Relaxed surfaces of CeEuAu2Bi2O12YCa (P1)

Miller indices refer to the conventional cell with roughly a = 3.8 Å, b = 5.6 Å, c = 13.9 Å, alpha = 89.2°, beta = 101.7°, gamma = 89.7°. A slab's termination, or an adsorbate's site, needn't be the most stable one. Unless it was free, the lattice is the bulk crystal's, which may come from another functional.

A (001) slab (4 Au, 4 Bi, 2 Ca, 2 Ce, 2 Eu, 24 O and 2 Y atoms), relaxed in r2SCAN with the first 14 atoms held:
40
Lattice="5.5901 0 0 0.0309 7.5851 0 0 0 27.4386" pbc="T T F"
Y 0.068 2.339 12.601
Y 0.084 6.132 12.601
O 4.313 0.446 12.74
O 4.329 4.239 12.74
O 1.499 0.38 12.966
O 1.514 4.173 12.966
Bi 3.032 0.403 14.466
Bi 3.048 4.195 14.466
O 4.605 2.412 14.824
O 4.62 6.205 14.824
O 1.798 2.386 15.448
O 1.813 6.178 15.448
Au 0.158 3.111 16.296
Au 0.173 6.903 16.296
O 4.679 0.746 7.834
O 4.695 4.537 7.834
Bi 3.242 2.343 7.946
Bi 3.257 6.133 7.946
O 1.95 0.741 8.663
O 1.965 4.533 8.664
Au 0.226 1.508 9.306
Au 0.242 5.3 9.306
O 4.069 2.315 9.959
O 4.084 6.107 9.959
O 1.29 2.33 10.772
O 1.305 6.122 10.772
Ca 2.715 0.416 10.972
Ca 2.73 4.208 10.973
O 4.204 0.047 17.44
O 4.22 3.839 17.44
O 1.358 0.092 17.676
O 1.373 3.884 17.676
Eu 2.772 1.97 17.86
Eu 2.787 5.763 17.86
Ce 5.549 0.11 19.448
Ce 5.565 3.902 19.448
O 4.268 1.935 19.576
O 1.239 1.96 19.638
O 4.283 5.728 19.576
O 1.254 5.753 19.638

A (100) slab (8 Au, 8 Bi, 4 Ca, 4 Ce, 4 Eu, 48 O and 4 Y atoms, net moment 0.2 μB), relaxed in r2SCAN with the first 33 atoms held:
80
Lattice="5.5901 0 0 0.1731 13.8975 0 0 0 31.2839" pbc="T T F"
O 1.829 2.031 13.248
O 4.635 2.637 13.4
O 1.567 9.548 13.422
O 4.472 9.635 13.43
Au 0.188 1.054 13.787
Y 0.099 4.829 13.778
Au 0.172 8.123 13.799
Ce 0.233 11.557 13.81
O 1.469 6.681 14.144
O 4.358 6.793 14.168
O 1.564 13.413 14.221
O 4.43 13.681 14.234
Bi 3.079 2.628 15.219
Bi 3.026 9.442 15.228
O 1.545 4.101 15.5
O 4.36 4.309 15.61
O 1.656 11.143 15.655
O 4.448 11.194 15.672
Ca 2.901 5.997 15.95
Eu 3.033 13.077 16.065
O 1.844 1.265 16.962
O 4.651 1.87 17.114
O 1.582 8.782 17.136
O 4.487 8.869 17.144
Au 0.204 0.288 17.501
Y 0.114 4.063 17.492
Au 0.188 7.357 17.513
Ce 0.248 10.791 17.524
O 1.485 5.914 17.858
O 4.373 6.026 17.882
O 1.579 12.647 17.935
O 4.445 12.915 17.949
Bi 3.042 8.676 18.943
Bi 2.803 4.281 7.993
O 1.326 5.71 8.169
O 3.899 5.741 8.939
Ca 2.553 7.555 8.938
O 1.601 3.301 9.602
O 4.512 3.256 9.626
O 1.716 9.863 9.586
O 4.614 10.596 9.722
Au 0.232 1.8 9.943
Y 0.161 5.23 10.085
Au 5.654 8.924 10.183
O 1.496 0.28 10.308
Ce 0.247 12.445 10.282
O 4.469 0.411 10.418
O 1.088 7.285 10.64
O 3.908 8.107 10.739
Bi 3.072 10.125 11.352
Bi 3.061 3.337 11.497
O 4.337 4.996 11.918
O 1.583 12 11.895
O 1.555 4.78 11.957
O 4.506 12.077 12.005
Ca 2.854 6.694 12.309
Eu 3.03 13.864 12.261
Bi 3.144 1.756 18.954
O 1.625 3.281 19.022
O 4.399 3.5 19.324
O 1.653 10.339 19.406
O 4.437 10.423 19.368
Ca 2.843 5.206 19.69
Eu 3.039 12.289 19.777
O 1.911 7.299 20.741
O 1.567 0.963 20.795
Y 0.339 2.882 20.77
O 4.48 1.139 20.91
O 4.674 8.109 21.212
Au 0.181 6.392 21.265
Au 0.324 13.575 21.258
Ce 0.326 10.138 21.408
O 1.216 4.746 21.455
O 4.489 12.159 21.582
O 4.057 5.563 21.711
O 1.637 12.105 21.711
O 2.287 9.559 22.351
Bi 3.08 7.429 22.486
Eu 3.219 11.347 23.222
O 5.039 10.163 23.302
